Relaxed structures from a DFT study of the (10-14)[1-210] symmetric tilt grain boundary in hcp Hf

They can include metastable forms and reference structures, such as a clean host or a free molecule. Learned potentials proposed many of the starting structures, and made any amorphous part.

One form of the boundary (Hf48), relaxed in r2SCAN:
{"group": "Pmn2_1", "cell": {"a": 3.198, "b": 12.175, "c": 27.834}, "sites": [["Hf", "2a", 0, 0.0034, 0.8215], ["Hf", "2a", 0, 0.0037, 0.4167], ["Hf", "2a", 0, 0.0362, 0.1131], ["Hf", "2a", 0, 0.0663, 0.2254], ["Hf", "2a", 0, 0.1186, 0.6762], ["Hf", "2a", 0, 0.1871, 0.5806], ["Hf", "2a", 0, 0.2082, 0.9545], ["Hf", "2a", 0, 0.2599, 0.066], ["Hf", "2a", 0, 0.3663, 0.4431], ["Hf", "2a", 0, 0.389, 0.7793], ["Hf", "2a", 0, 0.4216, 0.3317], ["Hf", "2a", 0, 0.4266, 0.8998], ["Hf", "2a", 0, 0.437, 0.2147], ["Hf", "2a", 0, 0.5358, 0.6121], ["Hf", "2a", 0, 0.5878, 0.4993], ["Hf", "2a", 0, 0.6135, 0.0427], ["Hf", "2a", 0, 0.6612, 0.164], ["Hf", "2a", 0, 0.7377, 0.7682], ["Hf", "2a", 0, 0.767, 0.6624], ["Hf", "2a", 0, 0.7734, 0.3598], ["Hf", "2a", 0, 0.7825, 0.8766], ["Hf", "2a", 0, 0.8284, 0.2605], ["Hf", "2a", 0, 0.838, 0.9861], ["Hf", "2a", 0, 0.95, 0.5211]]}

One form of the boundary (Hf44), relaxed in r2SCAN:
{"group": "Pmc2_1", "cell": {"a": 3.198, "b": 12.175, "c": 25.411}, "sites": [["Hf", "2a", 0, 0.0341, 0.9269], ["Hf", "2a", 0, 0.0652, 0.0509], ["Hf", "2a", 0, 0.0972, 0.2727], ["Hf", "2a", 0, 0.1172, 0.7177], ["Hf", "2a", 0, 0.1575, 0.5998], ["Hf", "2a", 0, 0.2693, 0.1854], ["Hf", "2a", 0, 0.2714, 0.8881], ["Hf", "2a", 0, 0.3328, 0.7802], ["Hf", "2a", 0, 0.3332, 0.3147], ["Hf", "2a", 0, 0.3339, 0.439], ["Hf", "2a", 0, 0.4387, 0.9938], ["Hf", "2a", 0, 0.4858, 0.1248], ["Hf", "2b", 0.5, 0.0569, 0.1551], ["Hf", "2b", 0.5, 0.0892, 0.8236], ["Hf", "2b", 0.5, 0.1343, 0.4954], ["Hf", "2b", 0.5, 0.1512, 0.3738], ["Hf", "2b", 0.5, 0.2183, 0.9801], ["Hf", "2b", 0.5, 0.2867, 0.0847], ["Hf", "2b", 0.5, 0.3156, 0.6726], ["Hf", "2b", 0.5, 0.3617, 0.5474], ["Hf", "2b", 0.5, 0.4734, 0.2348], ["Hf", "2b", 0.5, 0.4848, 0.8686]]}

One form of the boundary (Hf44), relaxed in r2SCAN:
{"group": "Pmc2_1", "cell": {"a": 3.198, "b": 12.175, "c": 25.531}, "sites": [["Hf", "2a", 0, 0.0122, 0.9213], ["Hf", "2a", 0, 0.0602, 0.0531], ["Hf", "2a", 0, 0.1641, 0.609], ["Hf", "2a", 0, 0.1686, 0.2686], ["Hf", "2a", 0, 0.1806, 0.7376], ["Hf", "2a", 0, 0.2242, 0.1591], ["Hf", "2a", 0, 0.2374, 0.8584], ["Hf", "2a", 0, 0.342, 0.4476], ["Hf", "2a", 0, 0.3954, 0.3286], ["Hf", "2a", 0, 0.4338, 0.9993], ["Hf", "2a", 0, 0.4649, 0.1215], ["Hf", "2b", 0.5, 0.0092, 0.1812], ["Hf", "2b", 0.5, 0.0298, 0.8122], ["Hf", "2b", 0.5, 0.1371, 0.4974], ["Hf", "2b", 0.5, 0.1884, 0.3739], ["Hf", "2b", 0.5, 0.2106, 0.9632], ["Hf", "2b", 0.5, 0.2799, 0.0677], ["Hf", "2b", 0.5, 0.3384, 0.6675], ["Hf", "2b", 0.5, 0.3684, 0.5522], ["Hf", "2b", 0.5, 0.3864, 0.7843], ["Hf", "2b", 0.5, 0.3908, 0.2247], ["Hf", "2b", 0.5, 0.4477, 0.8989]]}

One form of the boundary (Hf46), relaxed in r2SCAN:
{"group": "Pmn2_1", "cell": {"a": 3.198, "b": 12.175, "c": 26.629}, "sites": [["Hf", "2a", 0, 0.0389, 0.4366], ["Hf", "2a", 0, 0.0885, 0.3181], ["Hf", "2a", 0, 0.0906, 0.7517], ["Hf", "2a", 0, 0.1131, 0.8701], ["Hf", "2a", 0, 0.1657, 0.9863], ["Hf", "2a", 0, 0.2276, 0.6041], ["Hf", "2a", 0, 0.2612, 0.4877], ["Hf", "2a", 0, 0.3206, 0.1503], ["Hf", "2a", 0, 0.3334, 0.8055], ["Hf", "2a", 0, 0.4602, 0.3541], ["Hf", "2a", 0, 0.4644, 0.6451], ["Hf", "2a", 0, 0.4938, 0.2413], ["Hf", "2a", 0, 0.5172, 0.9541], ["Hf", "2a", 0, 0.5849, 0.0545], ["Hf", "2a", 0, 0.6341, 0.5388], ["Hf", "2a", 0, 0.6817, 0.4124], ["Hf", "2a", 0, 0.6966, 0.7841], ["Hf", "2a", 0, 0.7241, 0.2026], ["Hf", "2a", 0, 0.7546, 0.8908], ["Hf", "2a", 0, 0.8625, 0.5898], ["Hf", "2a", 0, 0.8644, 0.7075], ["Hf", "2a", 0, 0.9382, 0.0385], ["Hf", "2a", 0, 0.9607, 0.1552]]}

The cleaved cell (Hf48, net moment 0.1 μB), relaxed in r2SCAN:
48
Lattice="3.1985 0 0 0 12.175 0 0 0 40.8337" pbc="T T F"
Hf 0.8 9.321 7.122
Hf 2.399 2.578 7.532
Hf 2.399 6.909 8.111
Hf 0.8 0.06 8.499
Hf 0.8 4.363 9.353
Hf 2.399 9.615 9.579
Hf 2.399 1.812 10.44
Hf 0.8 7.053 10.737
Hf 0.8 11.504 11.464
Hf 2.399 4.65 12.091
Hf 2.399 8.936 12.706
Hf 0.8 2.204 13.11
Hf 0.8 6.475 13.983
Hf 2.399 11.664 14.008
Hf 2.399 4.058 15.403
Hf 0.8 9.26 15.361
Hf 0.8 1.376 15.773
Hf 2.399 6.791 16.836
Hf 2.399 11.305 17.138
Hf 2.399 2.029 18.113
Hf 0.8 8.918 18.315
Hf 0.8 4.669 18.639
Hf 0.8 12.164 19.799
Hf 2.399 6.984 20.081
Hf 2.399 2.682 20.894
Hf 0.8 9.487 21.324
Hf 0.8 5.121 21.972
Hf 2.399 12.076 22.474
Hf 2.399 7.665 23.16
Hf 0.8 2.439 23.545
Hf 0.8 10.178 24.349
Hf 2.399 4.941 24.705
Hf 2.399 0.521 25.502
Hf 0.8 7.448 25.886
Hf 0.8 3.048 26.616
Hf 2.399 9.976 27.041
Hf 2.399 5.567 27.752
Hf 0.8 0.311 28.15
Hf 0.8 8.093 28.908
Hf 2.399 2.857 29.279
Hf 2.399 10.55 30.171
Hf 0.8 5.297 30.471
Hf 0.8 0.965 31.237
Hf 2.399 7.848 31.608
Hf 2.399 3.524 32.341
Hf 0.8 10.455 32.772
Hf 0.8 5.992 33.388
Hf 2.399 0.689 33.712

The cleaved cell (Hf48, net moment 0.5 μB), relaxed in r2SCAN:
48
Lattice="3.1985 0 0 0 12.175 0 0 0 40.8337" pbc="T T F"
Hf 2.399 11.991 7.306
Hf 0.8 5.095 7.653
Hf 0.8 9.557 8.209
Hf 2.399 2.641 8.707
Hf 2.399 6.941 9.426
Hf 0.8 0.063 9.781
Hf 0.8 4.415 10.584
Hf 2.399 9.62 10.803
Hf 2.399 1.985 11.78
Hf 0.8 7.18 12.169
Hf 0.8 11.563 12.741
Hf 2.399 4.706 13.355
Hf 2.399 9.042 13.983
Hf 0.8 2.282 14.406
Hf 0.8 6.54 15.275
Hf 2.399 11.751 15.288
Hf 2.399 4.137 16.721
Hf 0.8 9.361 16.684
Hf 0.8 1.457 17.068
Hf 2.399 6.871 18.131
Hf 2.399 11.384 18.432
Hf 2.399 2.092 19.413
Hf 0.8 8.995 19.624
Hf 0.8 4.74 19.93
Hf 0.8 0.051 21.113
Hf 2.399 7.053 21.381
Hf 2.399 2.757 22.178
Hf 0.8 9.546 22.637
Hf 0.8 5.193 23.268
Hf 2.399 12.138 23.773
Hf 2.399 7.737 24.472
Hf 0.8 2.52 24.821
Hf 0.8 10.228 25.689
Hf 2.399 5.012 26.024
Hf 2.399 0.609 26.738
Hf 0.8 7.523 27.222
Hf 0.8 3.137 27.896
Hf 2.399 9.975 28.371
Hf 2.399 5.661 29.045
Hf 0.8 0.405 29.375
Hf 0.8 8.144 30.519
Hf 2.399 2.724 30.615
Hf 2.399 10.74 31.233
Hf 0.8 5.225 31.665
Hf 0.8 0.98 32.537
Hf 2.399 7.326 33.164
Hf 2.399 3.508 33.527
Hf 0.8 9.825 33.49
